Relaxed surfaces of BiSb2Se4 (R-3m)

Miller indices refer to the conventional cell with roughly a = 4.1 Å, c = 39.5 Å. A slab's termination, or an adsorbate's site, needn't be the most stable one. Unless it was free, the lattice is the bulk crystal's, which may come from another functional.

A (0001) slab (BiSb2Se4), relaxed in r2SCAN+rVV10:
7
Lattice="4.2321 0 0 -2.116 3.6651 0 0 0 24.343" pbc="T T F"
Se 0 0 7.231
Sb 0 2.443 8.565
Se 2.116 1.222 10.494
Bi 0 0 12.171
Se 0 2.443 13.849
Sb 2.116 1.222 15.778
Se 0 0 17.112
